Relaxed structures from a DFT study of these cases:
- a 2-atom Au cluster on bare ZrN(100)
- a single Au adatom on bare ZrN(100)
- a 3-atom Au cluster on bare ZrN(100)
- a 4-atom Au cluster on bare ZrN(100)
- a 5-atom Au cluster on bare ZrN(100)
- a 6-atom Au cluster on bare ZrN(100)

They can include metastable forms and reference structures, such as a clean host or a free molecule. Learned potentials proposed many of the starting structures, and made any amorphous part.

A slab (Au5N52Zr52), relaxed in r2SCAN+rVV10 with the first 52 atoms held:
109
Lattice="11.6696 0 0 0 11.6696 0 0 0 25.4" pbc="T T F"
N 0 0 2
Zr 2.244 0.449 2
N 4.488 0.898 2
Zr 6.732 1.346 2
N 8.977 1.795 2
Zr 11.221 2.244 2
N 1.795 2.693 2
Zr 4.04 3.142 2
N 6.284 3.591 2
Zr 8.528 4.04 2
N 10.772 4.488 2
Zr 1.346 4.937 2
N 3.591 5.386 2
Zr 5.835 5.835 2
N 8.079 6.284 2
Zr 10.323 6.732 2
N 0.898 7.181 2
Zr 3.142 7.63 2
N 5.386 8.079 2
Zr 7.63 8.528 2
N 9.874 8.977 2
Zr 0.449 9.425 2
N 2.693 9.874 2
Zr 4.937 10.323 2
N 7.181 10.772 2
Zr 9.425 11.221 2
Zr 0 0 4.289
N 2.244 0.449 4.289
Zr 4.488 0.898 4.289
N 6.732 1.346 4.289
Zr 8.977 1.795 4.289
N 11.221 2.244 4.289
Zr 1.795 2.693 4.289
N 4.04 3.142 4.289
Zr 6.284 3.591 4.289
N 8.528 4.04 4.289
Zr 10.772 4.488 4.289
N 1.346 4.937 4.289
Zr 3.591 5.386 4.289
N 5.835 5.835 4.289
Zr 8.079 6.284 4.289
N 10.323 6.732 4.289
Zr 0.898 7.181 4.289
N 3.142 7.63 4.289
Zr 5.386 8.079 4.289
N 7.63 8.528 4.289
Zr 9.874 8.977 4.289
N 0.449 9.425 4.289
Zr 2.693 9.874 4.289
N 4.937 10.323 4.289
Zr 7.181 10.772 4.289
N 9.425 11.221 4.289
N 0.003 0.001 6.621
Zr 2.275 0.448 6.571
Zr 6.744 1.363 6.582
Zr 11.194 2.251 6.561
N 1.795 2.693 6.641
Zr 4.066 3.135 6.561
Zr 8.516 4.023 6.582
Zr 1.316 4.938 6.571
N 3.588 5.385 6.621
Zr 5.857 5.822 6.561
Zr 10.304 6.702 6.585
N 0.883 7.171 6.602
Zr 3.133 7.646 6.582
N 5.388 8.083 6.634
Zr 7.63 8.528 6.576
N 9.873 8.972 6.634
Zr 0.458 9.409 6.582
N 2.708 9.884 6.602
Zr 4.957 10.353 6.585
Zr 9.403 11.233 6.561
N 4.504 0.913 6.679
N 8.985 1.788 6.695
N 6.275 3.599 6.695
N 10.756 4.473 6.679
N 8.07 6.276 6.684
N 7.19 10.78 6.684
N 6.773 1.4 8.72
N 8.487 3.985 8.72
N 11.265 2.185 8.766
Zr 1.795 2.693 8.794
N 3.995 3.201 8.767
Zr 3.56 5.412 8.763
N 5.758 5.852 8.77
Zr 0.894 7.185 8.781
Zr 5.368 8.092 8.793
Zr 9.893 8.964 8.793
Zr 2.696 9.87 8.782
N 9.503 11.203 8.77
Zr 0.03 11.644 8.763
N 2.265 0.465 8.911
N 1.325 4.921 8.91
N 10.3 6.707 8.913
N 3.141 7.636 8.934
N 7.63 8.528 8.906
N 0.45 9.42 8.934
N 4.96 10.349 8.913
Zr 4.486 0.914 8.954
Zr 10.774 4.472 8.954
Zr 8.055 6.291 8.956
Zr 7.205 10.765 8.956
Zr 8.987 1.785 9.064
Zr 6.273 3.601 9.064
Au 7.873 0.399 11.334
Au 5.42 2.038 11.334
Au 9.842 3.347 11.334
Au 7.389 4.986 11.334
Au 7.631 2.693 12.824

A slab (Au5N52Zr52), relaxed in r2SCAN+rVV10 with the first 52 atoms held:
109
Lattice="11.6696 0 0 0 11.6696 0 0 0 25.4" pbc="T T F"
N 0 0 2
Zr 2.244 0.449 2
N 4.488 0.898 2
Zr 6.732 1.346 2
N 8.977 1.795 2
Zr 11.221 2.244 2
N 1.795 2.693 2
Zr 4.04 3.142 2
N 6.284 3.591 2
Zr 8.528 4.04 2
N 10.772 4.488 2
Zr 1.346 4.937 2
N 3.591 5.386 2
Zr 5.835 5.835 2
N 8.079 6.284 2
Zr 10.323 6.732 2
N 0.898 7.181 2
Zr 3.142 7.63 2
N 5.386 8.079 2
Zr 7.63 8.528 2
N 9.874 8.977 2
Zr 0.449 9.425 2
N 2.693 9.874 2
Zr 4.937 10.323 2
N 7.181 10.772 2
Zr 9.425 11.221 2
Zr 0 0 4.289
N 2.244 0.449 4.289
Zr 4.488 0.898 4.289
N 6.732 1.346 4.289
Zr 8.977 1.795 4.289
N 11.221 2.244 4.289
Zr 1.795 2.693 4.289
N 4.04 3.142 4.289
Zr 6.284 3.591 4.289
N 8.528 4.04 4.289
Zr 10.772 4.488 4.289
N 1.346 4.937 4.289
Zr 3.591 5.386 4.289
N 5.835 5.835 4.289
Zr 8.079 6.284 4.289
N 10.323 6.732 4.289
Zr 0.898 7.181 4.289
N 3.142 7.63 4.289
Zr 5.386 8.079 4.289
N 7.63 8.528 4.289
Zr 9.874 8.977 4.289
N 0.449 9.425 4.289
Zr 2.693 9.874 4.289
N 4.937 10.323 4.289
Zr 7.181 10.772 4.289
N 9.425 11.221 4.289
Zr 2.217 0.455 6.561
N 4.488 0.898 6.642
Zr 6.76 1.34 6.561
Zr 11.208 2.227 6.583
Zr 4.009 3.142 6.571
N 6.282 3.589 6.621
Zr 8.55 4.026 6.561
Zr 1.327 4.907 6.583
N 3.576 5.377 6.602
Zr 5.827 5.85 6.583
N 8.081 6.288 6.635
Zr 10.323 6.732 6.575
N 0.896 7.177 6.635
Zr 3.149 7.615 6.583
N 5.401 8.088 6.602
Zr 7.65 8.557 6.583
Zr 0.426 9.438 6.561
N 2.695 9.876 6.621
Zr 4.968 10.323 6.571
Zr 9.438 11.238 6.583
N 8.968 1.803 6.699
N 1.779 2.677 6.678
N 10.764 4.48 6.684
N 9.883 8.985 6.684
N 7.197 10.788 6.678
N 0.008 11.662 6.699
N 11.179 2.188 8.723
N 9.467 11.277 8.723
N 2.287 0.388 8.767
Zr 4.488 0.897 8.797
N 6.689 1.407 8.767
Zr 6.253 3.615 8.764
N 8.45 4.056 8.769
Zr 3.586 5.389 8.782
Zr 8.063 6.295 8.794
Zr 0.914 7.17 8.794
Zr 5.391 8.076 8.782
N 0.527 9.409 8.769
Zr 2.723 9.85 8.764
N 4.02 3.126 8.91
N 1.324 4.913 8.911
N 5.835 5.84 8.935
N 10.323 6.732 8.906
N 3.142 7.624 8.935
N 7.652 8.552 8.911
N 4.957 10.339 8.911
Zr 1.799 2.679 8.954
Zr 10.75 4.498 8.956
Zr 9.896 8.967 8.956
Zr 7.178 10.786 8.954
Zr 8.968 1.804 9.068
Zr 0.009 11.66 9.067
Au 8.091 0.224 11.334
Au 0.885 1.572 11.334
Au 10.089 3.217 11.333
Au 10.558 10.249 11.333
Au 10.323 0.898 12.773

A slab (Au5N52Zr52), relaxed in RPBE with the first 52 atoms held:
109
Lattice="11.6696 0 0 0 11.6696 0 0 0 25.4" pbc="T T F"
N 0 0 2
Zr 2.244 0.449 2
N 4.488 0.898 2
Zr 6.732 1.346 2
N 8.977 1.795 2
Zr 11.221 2.244 2
N 1.795 2.693 2
Zr 4.04 3.142 2
N 6.284 3.591 2
Zr 8.528 4.04 2
N 10.772 4.488 2
Zr 1.346 4.937 2
N 3.591 5.386 2
Zr 5.835 5.835 2
N 8.079 6.284 2
Zr 10.323 6.732 2
N 0.898 7.181 2
Zr 3.142 7.63 2
N 5.386 8.079 2
Zr 7.63 8.528 2
N 9.874 8.977 2
Zr 0.449 9.425 2
N 2.693 9.874 2
Zr 4.937 10.323 2
N 7.181 10.772 2
Zr 9.425 11.221 2
Zr 0 0 4.289
N 2.244 0.449 4.289
Zr 4.488 0.898 4.289
N 6.732 1.346 4.289
Zr 8.977 1.795 4.289
N 11.221 2.244 4.289
Zr 1.795 2.693 4.289
N 4.04 3.142 4.289
Zr 6.284 3.591 4.289
N 8.528 4.04 4.289
Zr 10.772 4.488 4.289
N 1.346 4.937 4.289
Zr 3.591 5.386 4.289
N 5.835 5.835 4.289
Zr 8.079 6.284 4.289
N 10.323 6.732 4.289
Zr 0.898 7.181 4.289
N 3.142 7.63 4.289
Zr 5.386 8.079 4.289
N 7.63 8.528 4.289
Zr 9.874 8.977 4.289
N 0.449 9.425 4.289
Zr 2.693 9.874 4.289
N 4.937 10.323 4.289
Zr 7.181 10.772 4.289
N 9.425 11.221 4.289
Zr 2.23 0.437 6.631
N 4.486 0.894 6.641
Zr 6.745 1.349 6.63
Zr 11.211 2.235 6.608
N 1.787 2.688 6.646
Zr 4.041 3.134 6.618
Zr 8.535 4.043 6.6
Zr 1.338 4.941 6.626
N 3.595 5.388 6.64
Zr 5.852 5.838 6.616
Zr 10.319 6.73 6.627
Zr 3.133 7.631 6.604
N 5.383 8.077 6.647
Zr 7.636 8.52 6.619
Zr 0.449 9.433 6.599
Zr 4.929 10.324 6.63
N 7.188 10.771 6.645
Zr 9.434 11.237 6.612
N 11.666 0 6.703
N 8.979 1.801 6.709
N 6.291 3.592 6.655
N 10.769 4.485 6.691
N 8.084 6.283 6.678
N 0.895 7.186 6.692
N 9.877 8.983 6.672
N 2.686 9.869 6.692
Zr 4.488 0.893 8.84
Zr 1.809 2.698 8.836
N 8.508 4.051 8.81
Zr 3.594 5.373 8.828
Zr 5.391 8.08 8.84
N 0.425 9.427 8.809
Zr 7.169 10.775 8.835
N 11.252 2.258 8.855
Zr 6.28 3.589 8.856
Zr 10.769 4.492 8.914
N 5.819 5.831 8.941
Zr 0.912 7.181 8.949
N 3.181 7.604 8.879
Zr 9.872 8.979 8.866
Zr 2.681 9.859 8.942
N 9.4 11.212 8.892
Zr 11.658 0.005 9.035
N 2.241 0.445 8.979
N 6.74 1.349 9.001
Zr 8.987 1.802 9.024
N 4.045 3.137 9.003
N 1.342 4.936 9.006
Zr 8.07 6.289 8.998
N 10.338 6.742 8.968
N 7.633 8.538 8.975
N 4.927 10.316 9.012
Au 10.382 1.083 11.642
Au 9.181 3.428 11.558
Au 1.763 8.354 11.553
Au 0.132 10.534 11.691
Au 7.989 5.882 11.78

A slab (Au5N52Zr52), relaxed in PBEsol with the first 52 atoms held:
109
Lattice="11.6696 0 0 0 11.6696 0 0 0 25.4" pbc="T T F"
N 0 0 2
Zr 2.244 0.449 2
N 4.488 0.898 2
Zr 6.732 1.346 2
N 8.977 1.795 2
Zr 11.221 2.244 2
N 1.795 2.693 2
Zr 4.04 3.142 2
N 6.284 3.591 2
Zr 8.528 4.04 2
N 10.772 4.488 2
Zr 1.346 4.937 2
N 3.591 5.386 2
Zr 5.835 5.835 2
N 8.079 6.284 2
Zr 10.323 6.732 2
N 0.898 7.181 2
Zr 3.142 7.63 2
N 5.386 8.079 2
Zr 7.63 8.528 2
N 9.874 8.977 2
Zr 0.449 9.425 2
N 2.693 9.874 2
Zr 4.937 10.323 2
N 7.181 10.772 2
Zr 9.425 11.221 2
Zr 0 0 4.289
N 2.244 0.449 4.289
Zr 4.488 0.898 4.289
N 6.732 1.346 4.289
Zr 8.977 1.795 4.289
N 11.221 2.244 4.289
Zr 1.795 2.693 4.289
N 4.04 3.142 4.289
Zr 6.284 3.591 4.289
N 8.528 4.04 4.289
Zr 10.772 4.488 4.289
N 1.346 4.937 4.289
Zr 3.591 5.386 4.289
N 5.835 5.835 4.289
Zr 8.079 6.284 4.289
N 10.323 6.732 4.289
Zr 0.898 7.181 4.289
N 3.142 7.63 4.289
Zr 5.386 8.079 4.289
N 7.63 8.528 4.289
Zr 9.874 8.977 4.289
N 0.449 9.425 4.289
Zr 2.693 9.874 4.289
N 4.937 10.323 4.289
Zr 7.181 10.772 4.289
N 9.425 11.221 4.289
Zr 11.21 2.238 6.543
Zr 8.536 4.043 6.541
Zr 3.134 7.631 6.546
Zr 0.448 9.431 6.534
Zr 9.433 11.237 6.545
N 11.664 0.001 6.631
Zr 2.232 0.437 6.567
N 4.486 0.895 6.58
Zr 6.743 1.35 6.565
N 8.979 1.801 6.639
N 1.788 2.69 6.587
Zr 4.04 3.136 6.553
N 6.29 3.592 6.592
N 10.769 4.487 6.636
Zr 1.337 4.941 6.563
N 3.594 5.387 6.583
Zr 5.852 5.838 6.558
N 8.087 6.283 6.611
Zr 10.32 6.731 6.558
N 0.896 7.187 6.625
N 5.385 8.078 6.587
Zr 7.637 8.519 6.557
N 9.876 8.982 6.625
N 2.685 9.868 6.624
Zr 4.926 10.323 6.562
N 7.186 10.77 6.586
Zr 4.485 0.892 8.735
N 11.268 2.264 8.743
Zr 1.805 2.696 8.734
Zr 6.28 3.589 8.747
N 8.49 4.047 8.719
Zr 3.596 5.377 8.73
Zr 5.392 8.078 8.738
N 0.426 9.426 8.693
Zr 7.168 10.774 8.732
Zr 10.767 4.489 8.825
N 10.354 6.751 8.82
Zr 0.908 7.179 8.83
N 3.191 7.599 8.787
Zr 9.876 8.988 8.785
Zr 2.681 9.863 8.825
N 9.384 11.206 8.768
Zr 11.659 0.01 8.885
N 2.238 0.447 8.872
N 6.736 1.347 8.881
Zr 8.981 1.795 8.885
N 4.042 3.137 8.88
N 1.342 4.937 8.886
N 5.827 5.832 8.856
Zr 8.077 6.289 8.861
N 7.632 8.542 8.86
N 4.927 10.316 8.885
Au 9.385 3.404 11.289
Au 1.721 8.432 11.277
Au 10.383 1.014 11.37
Au 11.631 10.416 11.398
Au 8.536 5.905 11.525

A slab (Au5N52Zr52), relaxed in RPBE with the first 52 atoms held:
109
Lattice="11.6696 0 0 0 11.6696 0 0 0 25.4" pbc="T T F"
N 0 0 2
Zr 2.244 0.449 2
N 4.488 0.898 2
Zr 6.732 1.346 2
N 8.977 1.795 2
Zr 11.221 2.244 2
N 1.795 2.693 2
Zr 4.04 3.142 2
N 6.284 3.591 2
Zr 8.528 4.04 2
N 10.772 4.488 2
Zr 1.346 4.937 2
N 3.591 5.386 2
Zr 5.835 5.835 2
N 8.079 6.284 2
Zr 10.323 6.732 2
N 0.898 7.181 2
Zr 3.142 7.63 2
N 5.386 8.079 2
Zr 7.63 8.528 2
N 9.874 8.977 2
Zr 0.449 9.425 2
N 2.693 9.874 2
Zr 4.937 10.323 2
N 7.181 10.772 2
Zr 9.425 11.221 2
Zr 0 0 4.289
N 2.244 0.449 4.289
Zr 4.488 0.898 4.289
N 6.732 1.346 4.289
Zr 8.977 1.795 4.289
N 11.221 2.244 4.289
Zr 1.795 2.693 4.289
N 4.04 3.142 4.289
Zr 6.284 3.591 4.289
N 8.528 4.04 4.289
Zr 10.772 4.488 4.289
N 1.346 4.937 4.289
Zr 3.591 5.386 4.289
N 5.835 5.835 4.289
Zr 8.079 6.284 4.289
N 10.323 6.732 4.289
Zr 0.898 7.181 4.289
N 3.142 7.63 4.289
Zr 5.386 8.079 4.289
N 7.63 8.528 4.289
Zr 9.874 8.977 4.289
N 0.449 9.425 4.289
Zr 2.693 9.874 4.289
N 4.937 10.323 4.289
Zr 7.181 10.772 4.289
N 9.425 11.221 4.289
Zr 2.218 0.455 6.6
Zr 6.758 1.341 6.6
Zr 11.209 2.227 6.628
Zr 4.01 3.142 6.611
N 6.282 3.589 6.644
Zr 8.548 4.027 6.602
Zr 1.327 4.909 6.627
N 3.578 5.378 6.631
Zr 5.829 5.85 6.621
Zr 10.323 6.732 6.617
Zr 3.148 7.615 6.621
N 5.399 8.087 6.631
Zr 7.649 8.556 6.628
Zr 0.429 9.438 6.602
N 2.695 9.876 6.644
Zr 4.967 10.323 6.611
Zr 9.438 11.238 6.628
N 4.488 0.898 6.667
N 8.971 1.802 6.727
N 1.778 2.678 6.709
N 10.763 4.479 6.715
N 8.081 6.287 6.66
N 0.895 7.178 6.66
N 9.883 8.986 6.715
N 7.198 10.787 6.709
N 0.006 11.663 6.727
N 2.282 0.391 8.839
Zr 4.488 0.898 8.846
N 6.694 1.404 8.839
N 11.179 2.188 8.801
Zr 6.253 3.616 8.813
N 8.456 4.053 8.842
Zr 3.585 5.388 8.838
Zr 8.062 6.297 8.846
Zr 0.914 7.168 8.846
Zr 5.392 8.077 8.838
N 0.521 9.412 8.842
Zr 2.724 9.849 8.813
N 9.467 11.277 8.801
Zr 1.798 2.677 9.017
N 4.02 3.127 8.991
Zr 10.749 4.496 9.018
N 1.326 4.914 8.996
N 5.834 5.842 9.008
N 10.323 6.732 8.989
N 3.143 7.623 9.008
N 7.651 8.551 8.996
Zr 9.898 8.969 9.018
N 4.956 10.338 8.991
Zr 7.178 10.787 9.017
Zr 8.966 1.806 9.151
Zr 0.011 11.659 9.151
Au 8.037 0.235 11.49
Au 0.939 1.56 11.49
Au 10.055 3.261 11.489
Au 10.591 10.205 11.488
Au 10.323 0.898 13.026

A slab (Au5N52Zr52), relaxed in PBEsol with the first 52 atoms held:
109
Lattice="11.6696 0 0 0 11.6696 0 0 0 25.4" pbc="T T F"
N 0 0 2
Zr 2.244 0.449 2
N 4.488 0.898 2
Zr 6.732 1.346 2
N 8.977 1.795 2
Zr 11.221 2.244 2
N 1.795 2.693 2
Zr 4.04 3.142 2
N 6.284 3.591 2
Zr 8.528 4.04 2
N 10.772 4.488 2
Zr 1.346 4.937 2
N 3.591 5.386 2
Zr 5.835 5.835 2
N 8.079 6.284 2
Zr 10.323 6.732 2
N 0.898 7.181 2
Zr 3.142 7.63 2
N 5.386 8.079 2
Zr 7.63 8.528 2
N 9.874 8.977 2
Zr 0.449 9.425 2
N 2.693 9.874 2
Zr 4.937 10.323 2
N 7.181 10.772 2
Zr 9.425 11.221 2
Zr 0 0 4.289
N 2.244 0.449 4.289
Zr 4.488 0.898 4.289
N 6.732 1.346 4.289
Zr 8.977 1.795 4.289
N 11.221 2.244 4.289
Zr 1.795 2.693 4.289
N 4.04 3.142 4.289
Zr 6.284 3.591 4.289
N 8.528 4.04 4.289
Zr 10.772 4.488 4.289
N 1.346 4.937 4.289
Zr 3.591 5.386 4.289
N 5.835 5.835 4.289
Zr 8.079 6.284 4.289
N 10.323 6.732 4.289
Zr 0.898 7.181 4.289
N 3.142 7.63 4.289
Zr 5.386 8.079 4.289
N 7.63 8.528 4.289
Zr 9.874 8.977 4.289
N 0.449 9.425 4.289
Zr 2.693 9.874 4.289
N 4.937 10.323 4.289
Zr 7.181 10.772 4.289
N 9.425 11.221 4.289
Zr 2.222 0.455 6.546
Zr 6.755 1.341 6.546
Zr 8.546 4.029 6.546
Zr 0.43 9.436 6.547
N 4.488 0.898 6.6
Zr 11.211 2.23 6.56
N 1.78 2.678 6.643
Zr 4.011 3.14 6.551
N 6.281 3.591 6.586
N 10.763 4.48 6.646
Zr 1.329 4.91 6.565
N 3.58 5.38 6.576
Zr 5.829 5.848 6.553
N 8.079 6.288 6.596
Zr 10.323 6.732 6.558
N 0.897 7.177 6.596
Zr 3.148 7.617 6.553
N 5.396 8.085 6.576
Zr 7.648 8.555 6.565
N 9.883 8.985 6.646
N 2.696 9.874 6.586
Zr 4.965 10.324 6.551
N 7.196 10.787 6.643
Zr 9.435 11.235 6.56
N 8.97 1.802 6.666
N 0.007 11.663 6.666
Zr 4.488 0.897 8.743
N 6.678 1.411 8.75
N 11.182 2.19 8.688
Zr 6.254 3.613 8.72
Zr 3.583 5.388 8.734
Zr 8.064 6.295 8.743
Zr 0.913 7.169 8.743
Zr 5.393 8.077 8.734
Zr 2.722 9.852 8.72
N 9.464 11.275 8.688
N 2.299 0.385 8.75
N 8.442 4.068 8.753
N 0.535 9.397 8.753
Zr 1.801 2.685 8.883
N 4.021 3.132 8.87
Zr 10.756 4.503 8.882
N 1.332 4.919 8.877
N 5.83 5.843 8.879
N 10.323 6.732 8.872
N 3.147 7.622 8.879
N 7.645 8.546 8.877
Zr 9.89 8.962 8.882
N 4.955 10.333 8.87
Zr 7.176 10.78 8.883
Zr 8.968 1.804 8.983
Zr 0.009 11.661 8.983
Au 8.147 0.252 11.245
Au 0.829 1.544 11.245
Au 10.085 3.153 11.243
Au 10.56 10.313 11.243
Au 10.323 0.898 12.741

A slab (Au6N52Zr52), relaxed in r2SCAN+rVV10 with the first 52 atoms held:
110
Lattice="11.6696 0 0 0 11.6696 0 0 0 25.4" pbc="T T F"
N 0 0 2
Zr 2.244 0.449 2
N 4.488 0.898 2
Zr 6.732 1.346 2
N 8.977 1.795 2
Zr 11.221 2.244 2
N 1.795 2.693 2
Zr 4.04 3.142 2
N 6.284 3.591 2
Zr 8.528 4.04 2
N 10.772 4.488 2
Zr 1.346 4.937 2
N 3.591 5.386 2
Zr 5.835 5.835 2
N 8.079 6.284 2
Zr 10.323 6.732 2
N 0.898 7.181 2
Zr 3.142 7.63 2
N 5.386 8.079 2
Zr 7.63 8.528 2
N 9.874 8.977 2
Zr 0.449 9.425 2
N 2.693 9.874 2
Zr 4.937 10.323 2
N 7.181 10.772 2
Zr 9.425 11.221 2
Zr 0 0 4.289
N 2.244 0.449 4.289
Zr 4.488 0.898 4.289
N 6.732 1.346 4.289
Zr 8.977 1.795 4.289
N 11.221 2.244 4.289
Zr 1.795 2.693 4.289
N 4.04 3.142 4.289
Zr 6.284 3.591 4.289
N 8.528 4.04 4.289
Zr 10.772 4.488 4.289
N 1.346 4.937 4.289
Zr 3.591 5.386 4.289
N 5.835 5.835 4.289
Zr 8.079 6.284 4.289
N 10.323 6.732 4.289
Zr 0.898 7.181 4.289
N 3.142 7.63 4.289
Zr 5.386 8.079 4.289
N 7.63 8.528 4.289
Zr 9.874 8.977 4.289
N 0.449 9.425 4.289
Zr 2.693 9.874 4.289
N 4.937 10.323 4.289
Zr 7.181 10.772 4.289
N 9.425 11.221 4.289
N 0.002 0.008 6.623
Zr 2.236 0.45 6.583
N 4.491 0.896 6.633
Zr 6.742 1.357 6.563
Zr 11.224 2.26 6.587
Zr 4.032 3.155 6.56
Zr 8.54 4.041 6.551
Zr 1.341 4.936 6.56
Zr 5.819 5.833 6.588
N 8.079 6.281 6.64
Zr 10.334 6.727 6.564
Zr 3.134 7.612 6.561
Zr 7.624 8.526 6.582
N 9.878 8.974 6.615
Zr 0.459 9.422 6.588
Zr 4.931 10.303 6.563
N 7.177 10.776 6.617
Zr 9.434 11.233 6.591
N 8.98 1.806 6.669
N 1.799 2.697 6.68
N 6.287 3.592 6.661
N 10.77 4.493 6.668
N 3.584 5.378 6.696
N 0.894 7.179 6.673
N 5.378 8.075 6.659
N 2.697 9.864 6.672
N 8.518 4.072 8.727
N 1.319 4.942 8.712
N 3.139 7.6 8.722
Zr 0.003 -0.001 8.799
Zr 4.491 0.889 8.785
N 6.705 1.305 8.803
N 4.099 3.116 8.775
Zr 8.08 6.294 8.805
N 10.3 6.761 8.815
Zr 9.868 8.993 8.782
N 4.962 10.364 8.806
Zr 7.192 10.768 8.781
N 2.256 0.445 8.925
Zr 8.972 1.812 8.895
N 11.231 2.255 8.892
Zr 1.802 2.693 8.923
Zr 6.288 3.589 8.878
N 5.818 5.821 8.93
Zr 0.872 7.178 8.944
Zr 5.386 8.075 8.892
N 7.626 8.528 8.927
N 0.454 9.419 8.915
Zr 2.706 9.854 8.886
N 9.425 11.24 8.94
Zr 10.776 4.505 8.969
Zr 3.56 5.373 8.958
Au 7.47 2.608 11.345
Au 2.537 4.051 11.324
Au 2.277 7.009 11.439
Au 4.171 8.889 11.351
Au 9.589 4.191 11.5
Au 0.108 5.565 11.494

A slab (Au6N52Zr52), relaxed in r2SCAN+rVV10 with the first 52 atoms held:
110
Lattice="11.6696 0 0 0 11.6696 0 0 0 25.4" pbc="T T F"
N 0 0 2
Zr 2.244 0.449 2
N 4.488 0.898 2
Zr 6.732 1.346 2
N 8.977 1.795 2
Zr 11.221 2.244 2
N 1.795 2.693 2
Zr 4.04 3.142 2
N 6.284 3.591 2
Zr 8.528 4.04 2
N 10.772 4.488 2
Zr 1.346 4.937 2
N 3.591 5.386 2
Zr 5.835 5.835 2
N 8.079 6.284 2
Zr 10.323 6.732 2
N 0.898 7.181 2
Zr 3.142 7.63 2
N 5.386 8.079 2
Zr 7.63 8.528 2
N 9.874 8.977 2
Zr 0.449 9.425 2
N 2.693 9.874 2
Zr 4.937 10.323 2
N 7.181 10.772 2
Zr 9.425 11.221 2
Zr 0 0 4.289
N 2.244 0.449 4.289
Zr 4.488 0.898 4.289
N 6.732 1.346 4.289
Zr 8.977 1.795 4.289
N 11.221 2.244 4.289
Zr 1.795 2.693 4.289
N 4.04 3.142 4.289
Zr 6.284 3.591 4.289
N 8.528 4.04 4.289
Zr 10.772 4.488 4.289
N 1.346 4.937 4.289
Zr 3.591 5.386 4.289
N 5.835 5.835 4.289
Zr 8.079 6.284 4.289
N 10.323 6.732 4.289
Zr 0.898 7.181 4.289
N 3.142 7.63 4.289
Zr 5.386 8.079 4.289
N 7.63 8.528 4.289
Zr 9.874 8.977 4.289
N 0.449 9.425 4.289
Zr 2.693 9.874 4.289
N 4.937 10.323 4.289
Zr 7.181 10.772 4.289
N 9.425 11.221 4.289
Zr 2.242 0.436 6.591
N 4.492 0.898 6.62
Zr 6.732 1.371 6.576
N 8.975 1.803 6.641
Zr 11.217 2.247 6.586
N 1.798 2.697 6.617
Zr 4.051 3.148 6.58
N 6.287 3.601 6.646
Zr 8.527 4.061 6.565
Zr 1.331 4.942 6.562
Zr 5.85 5.835 6.585
Zr 10.324 6.731 6.562
Zr 3.13 7.629 6.551
Zr 7.637 8.514 6.563
Zr 0.447 9.408 6.589
Zr 4.931 10.318 6.565
N 7.18 10.774 6.63
Zr 9.436 11.211 6.579
N 0.001 11.66 6.619
N 10.771 4.486 6.675
N 3.59 5.388 6.656
N 8.082 6.291 6.707
N 0.897 7.175 6.67
N 5.382 8.08 6.666
N 9.871 8.969 6.674
N 2.692 9.864 6.665
N 8.522 4.03 8.741
N 10.346 6.723 8.711
N 3.141 7.603 8.718
Zr 4.487 0.907 8.789
Zr 8.974 1.798 8.813
Zr 1.798 2.675 8.782
N 1.364 4.903 8.798
Zr 3.58 5.383 8.824
N 7.569 8.548 8.786
N 4.966 10.368 8.813
Zr 7.182 10.785 8.784
Zr 0.003 11.668 8.794
N 2.251 0.432 8.939
N 6.737 1.337 8.87
N 11.221 2.247 8.919
N 4.032 3.15 8.905
Zr 6.281 3.6 8.926
Zr 10.788 4.48 8.949
N 5.838 5.868 8.889
Zr 5.378 8.089 8.883
Zr 9.869 8.983 8.928
N 0.445 9.409 8.902
Zr 2.701 9.861 8.886
N 9.422 11.217 8.92
Zr 8.105 6.304 8.976
Zr 0.884 7.158 8.963
Au 9.208 7.698 11.332
Au 4.122 8.935 11.348
Au 9.175 4.761 11.389
Au 11.512 5.925 11.471
Au 2.096 7.208 11.493
Au 6.771 3.617 11.604
